Relaxed surfaces of Sc4Co2GaGe (P4/mmm)

Miller indices refer to the conventional cell with roughly a = 4.6 Å, c = 6.5 Å. A slab's termination, or an adsorbate's site, needn't be the most stable one. Unless it was free, the lattice is the bulk crystal's, which may come from another functional.

A (100) slab (6 Co, 3 Ga, 3 Ge and 12 Sc atoms, net moment 6.2 μB), relaxed in r2SCAN with the first 8 atoms held:
24
Lattice="4.6128 0 0 0 6.506 0 0 0 26.432" pbc="T T F"
Co 2.306 0 12.063
Sc 0 1.622 12.063
Ge 2.306 3.253 12.063
Sc 0 4.884 12.063
Ga 0 0 14.369
Sc 2.306 1.622 14.369
Co 0 3.253 14.369
Sc 2.306 4.884 14.369
Sc 0 1.61 7.412
Ge 2.306 3.253 7.421
Sc 0 4.896 7.412
Co 2.306 0 7.732
Ga 0 0 9.716
Co 0 3.253 9.694
Sc 2.306 1.614 9.779
Sc 2.306 4.892 9.779
Co 2.306 0 16.741
Sc 0 1.632 16.655
Ge 2.306 3.253 16.703
Sc 0 4.874 16.655
Co 0 3.253 18.721
Ga 0 0 18.991
Sc 2.306 1.646 19.015
Sc 2.306 4.86 19.015

A (112) slab (10 Co, 5 Ga, 5 Ge and 20 Sc atoms, net moment 9.6 μB), relaxed in r2SCAN:
40
Lattice="6.5235 0 0 0 9.2132 0 0 0 24.1196" pbc="T T F"
Sc 1.605 0.003 7.412
Sc 4.918 0.003 7.412
Sc 1.61 4.583 7.424
Sc 4.913 4.583 7.424
Ga 3.262 6.911 7.431
Ge 3.262 2.281 7.453
Co 0 2.3 7.743
Co 0 6.882 7.716
Ga 0 4.602 9.732
Co 3.262 4.595 9.699
Ge 0 9.198 9.72
Co 3.262 9.205 9.672
Sc 1.616 2.296 9.792
Sc 4.907 2.296 9.792
Sc 1.625 6.895 9.767
Sc 4.899 6.895 9.767
Co 0 2.285 12.06
Ga 3.262 2.285 12.06
Sc 1.631 4.587 12.065
Sc 4.893 4.587 12.065
Co 0 6.891 12.06
Ge 3.262 6.891 12.06
Sc 1.631 9.196 12.055
Sc 4.893 9.196 12.055
Sc 1.616 2.273 14.328
Sc 4.907 2.273 14.328
Ge 0 4.584 14.4
Co 3.262 4.577 14.448
Sc 1.625 6.888 14.353
Sc 4.899 6.888 14.353
Ga 0 9.18 14.388
Co 3.262 9.188 14.42
Co 0 2.27 16.377
Co 0 6.9 16.403
Ge 3.262 2.288 16.667
Sc 1.605 4.566 16.708
Sc 4.918 4.566 16.708
Ga 3.262 6.872 16.689
Sc 1.61 9.2 16.695
Sc 4.913 9.2 16.695

A (101) slab (12 Co, 6 Ga, 6 Ge and 24 Sc atoms, net moment 7.1 μB), relaxed in r2SCAN with the first 16 atoms held:
48
Lattice="7.9753 0 0 0 9.2256 0 0 0 25.2508" pbc="T T F"
Ga 5.307 0 11.213
Ge 1.32 2.306 11.213
Ga 5.307 4.613 11.213
Ge 1.32 6.919 11.213
Sc 2.65 0 12.156
Sc 6.631 2.306 12.151
Sc 2.65 4.613 12.156
Sc 6.631 6.919 12.151
Co 7.961 0 13.094
Co 3.973 2.306 13.094
Co 7.961 4.613 13.094
Co 3.973 6.919 13.094
Sc 5.297 0 14.033
Sc 1.316 2.306 14.038
Sc 5.297 4.613 14.033
Sc 1.316 6.919 14.038
Sc 2.696 5.262 7.346
Ga 7.768 5.771 7.482
Ge 5.27 6.837 7.477
Ge 3.551 2.521 7.637
Sc 5.337 0.303 8.308
Sc 0.983 2.306 8.392
Sc 5.548 4.248 8.363
Ga 1.274 7.587 8.466
Co 2.635 0.174 9.374
Co 2.74 4.337 9.527
Co 6.706 6.938 9.5
Co 6.631 2.243 9.664
Sc 3.966 6.861 10.014
Sc 0.063 4.664 10.196
Sc 7.943 0.02 10.286
Sc 3.981 2.289 10.365
Ga 2.635 0 15.009
Ge 6.625 2.307 15.003
Ga 2.638 4.611 15.009
Ge 6.631 6.92 14.992
Sc 7.954 0.001 16.011
Sc 3.961 2.307 16.02
Sc 7.954 4.615 16.005
Sc 3.967 6.919 16.005
Co 5.286 0.002 16.703
Co 1.31 2.307 16.69
Co 5.285 4.612 16.702
Co 1.312 6.92 16.682
Sc 6.64 2.311 17.749
Sc 6.641 6.916 17.742
Sc 2.618 4.626 17.756
Sc 2.621 9.217 17.756

A (312) slab (16 Co, 8 Ga, 8 Ge and 32 Sc atoms, net moment 18.7 μB), relaxed in r2SCAN with the first 24 atoms held:
64
Lattice="9.2132 0 0 -0.0248 11.2889 0 0 0 25.5517" pbc="T T F"
Co 2.31 1.89 11.445
Co 6.916 1.89 11.445
Sc 2.3 4.71 11.447
Sc 6.913 4.715 11.443
Ge 2.297 7.534 11.445
Ga 6.904 7.534 11.445
Sc 2.294 10.359 11.443
Sc 6.894 10.354 11.447
Ge 0.012 0.01 12.776
Ga 4.619 0.01 12.776
Sc 0.009 2.835 12.774
Sc 4.61 2.83 12.778
Co 0 5.655 12.776
Co 4.607 5.655 12.776
Sc -0.009 8.474 12.778
Sc 4.604 8.479 12.774
Sc 6.919 0.95 14.109
Sc 2.319 0.955 14.105
Ga 2.31 3.775 14.107
Ge 6.916 3.775 14.107
Sc 2.3 6.594 14.109
Sc 6.913 6.6 14.105
Co 2.297 9.419 14.107
Co 6.904 9.419 14.107
Sc 9.198 4.954 7.507
Sc -0.021 10.557 7.457
Ge 9.169 7.815 7.669
Co 0.036 2.218 7.849
Sc 2.322 2.921 8.741
Sc 6.921 2.912 8.719
Ga 2.234 0.065 8.767
Ge 7.003 0.08 8.785
Sc 2.418 8.555 8.763
Sc 6.728 8.572 8.776
Co 2.104 5.684 9.001
Co 7.093 5.685 9.003
Sc 4.621 0.812 10.035
Co 9.189 9.496 9.963
Ge 4.626 3.664 10.075
Ga 0.001 3.854 10.057
Sc 4.596 6.5 10.108
Sc 0.031 1.058 10.174
Sc -0.012 6.669 10.184
Co 4.572 9.307 10.31
Co -0.004 1.983 15.264
Sc 4.605 4.657 15.376
Sc -0.001 4.773 15.447
Sc 4.625 10.273 15.375
Ge 4.606 7.476 15.475
Ga 0.026 7.589 15.511
Sc 0 10.465 15.517
Co 4.608 1.824 15.561
Co 2.499 5.633 16.558
Co 6.716 5.617 16.56
Sc 2.179 2.745 16.775
Sc 7.021 2.763 16.787
Sc 2.317 8.421 16.842
Sc 6.929 8.405 16.816
Ge 2.362 11.238 16.764
Ga 6.849 11.251 16.796
Co 4.65 9.122 17.687
Ga 4.593 3.611 17.922
Sc 4.601 6.434 18.041
Sc 4.619 0.797 18.057
